Relaxed surfaces of CuAlSe2 (I-42d)

Miller indices refer to the conventional cell with roughly a = 5.6 Å, c = 11.1 Å. A slab's termination, or an adsorbate's site, needn't be the most stable one. Unless it was free, the lattice is the bulk crystal's, which may come from another functional.

A (110) slab (6 Al, 6 Cu and 12 Se atoms), relaxed in r2SCAN:
24
Lattice="6.7948 0 0 -2.1883 6.4328 0 0 0 24.0504" pbc="T T F"
Se 2.341 5.569 6.677
Se -0.032 2.38 7.11
Cu 2.031 3.491 7.685
Al 6.296 0.136 7.751
Cu 1.584 6.301 8.804
Se -0.907 5.634 9.011
Se 3.505 2.333 9.13
Al -1.05 3.24 9.071
Cu 0.053 0.005 10.929
Se 2.382 5.557 11.007
Se 0.051 2.425 11.073
Al 2.347 3.148 11.069
Se 3.477 2.341 13.044
Se -1.043 5.642 12.977
Al 1.252 6.365 12.981
Cu -1.041 3.221 13.121
Se 2.41 5.549 14.92
Al 0.045 0.024 14.979
Se 0.187 2.418 15.04
Cu 2.678 3.085 15.246
Al 5.201 3.352 16.299
Cu 3.125 0.275 16.366
Se -1.127 5.596 16.94
Se 3.435 2.352 17.373

A (101) slab (6 Al, 6 Cu and 12 Se atoms), relaxed in r2SCAN with the first 10 atoms held:
24
Lattice="5.5947 0 0 -2.7973 6.1922 0 0 0 28.477" pbc="T T F"
Cu 2.797 2.464 11.424
Se 1.399 0.594 12.061
Al 0 4.929 12.672
Se -1.384 3.065 13.296
Al 0 1.201 13.92
Se 1.399 5.535 14.531
Cu 2.797 3.665 15.168
Se 1.384 1.801 15.792
Cu 0 6.129 16.416
Se -1.399 4.259 17.053
Se 1.39 3.097 7.119
Se -1.434 5.524 8.122
Al 2.347 1.432 8.371
Al 0.012 3.789 8.884
Se 4.285 1.858 9.626
Cu -2.672 6.139 10.085
Se 1.386 4.352 10.801
Al 0.01 2.423 17.663
Se 4.264 0.504 18.26
Al 2.903 4.873 19.016
Se 1.516 2.913 19.489
Cu 2.482 0.605 19.774
Cu -0.101 4.22 20.403
Se -1.775 5.539 21.089

A (102) slab (12 Al, 12 Cu and 24 Se atoms), relaxed in r2SCAN:
48
Lattice="5.5947 0 0 0 15.725 0 0 0 23.9876" pbc="T T F"
Se 4.157 1.931 6.679
Se 4.301 5.822 6.865
Se 4.116 13.745 6.907
Se 4.206 9.699 7.121
Cu 5.172 0.009 7.63
Al 5.082 3.733 7.714
Cu 5.161 11.819 7.688
Al 5.151 7.724 7.969
Cu 3.255 1.924 8.865
Cu 2.999 5.769 8.897
Al 2.947 13.781 8.902
Se 1.523 0.042 9.033
Se 1.446 3.837 9.071
Se 1.616 7.785 9.077
Al 2.841 9.918 9.059
Se 1.472 11.834 9.079
Cu 0.022 7.816 10.862
Al 0.088 15.652 10.947
Se 4.292 5.779 10.973
Se 4.231 9.785 11.023
Cu 0.031 11.78 11.012
Se 4.224 13.75 10.993
Se 4.257 1.913 11.066
Al 0.111 3.823 11.059
Al 2.908 5.881 12.928
Se 1.46 7.791 12.922
Se 1.495 3.925 13.015
Al 2.885 9.777 13.041
Se 1.426 11.679 12.995
Cu 2.828 13.649 12.976
Se 1.433 15.644 12.964
Cu 2.819 1.888 13.126
Se 4.413 1.919 14.91
Se 4.244 5.867 14.916
Se 4.27 13.595 14.908
Al 0.043 15.511 14.929
Se 4.32 9.662 14.954
Cu 0.201 3.935 15.09
Cu 0.457 7.78 15.122
Al 0.149 11.648 15.085
Al 2.354 1.98 16.018
Al 2.285 5.971 16.273
Cu 2.363 13.61 16.299
Cu 2.374 9.695 16.358
Se 1.409 0.005 16.866
Se 1.503 3.882 17.123
Se 1.319 11.684 17.08
Se 1.359 7.773 17.309

A (211) slab (10 Al, 10 Cu and 20 Se atoms), relaxed in r2SCAN with the first 16 atoms held:
40
Lattice="6.7948 0 0 -0.115 10.4286 0 0 0 27.2436" pbc="T T F"
Cu 5.586 5.202 11.34
Se 3.305 5.949 11.658
Cu 4.492 1.475 11.95
Se 2.211 2.231 12.249
Al 3.282 8.178 12.561
Se 1.014 8.918 12.853
Al 2.188 4.451 13.171
Se 6.714 5.184 13.482
Cu 1.094 0.725 13.781
Se 5.608 1.473 14.098
Cu 6.68 7.427 14.391
Se 4.399 8.183 14.689
Al 5.586 3.701 15.001
Se 3.317 4.441 15.293
Al 4.377 10.403 15.611
Se 2.223 0.707 15.922
Se 4.323 0.895 6.944
Cu 6.203 0.317 8.019
Se 2.119 3.681 8.593
Al 4.113 2.428 8.688
Cu 3.599 10.288 8.981
Se 1.108 10.329 9.31
Se 6.47 6.681 9.571
Cu 1.663 5.601 10.005
Al 1.068 2.191 10.124
Se 5.61 2.986 10.429
Al -0.075 8.677 10.714
Se 4.482 9.629 11.064
Cu 3.398 6.652 16.325
Se 1.035 7.256 16.526
Al 0.615 9.522 16.73
Cu 2.415 3.008 17.081
Se -0.004 3.667 17.058
Se 5.453 10.298 17.732
Cu 5.194 2.257 18.025
Al 6.61 5.818 18.166
Se 4.415 6.658 18.493
Al 2.96 4.894 19.115
Se 3.279 2.614 19.255
Se 1.061 5.786 20.12
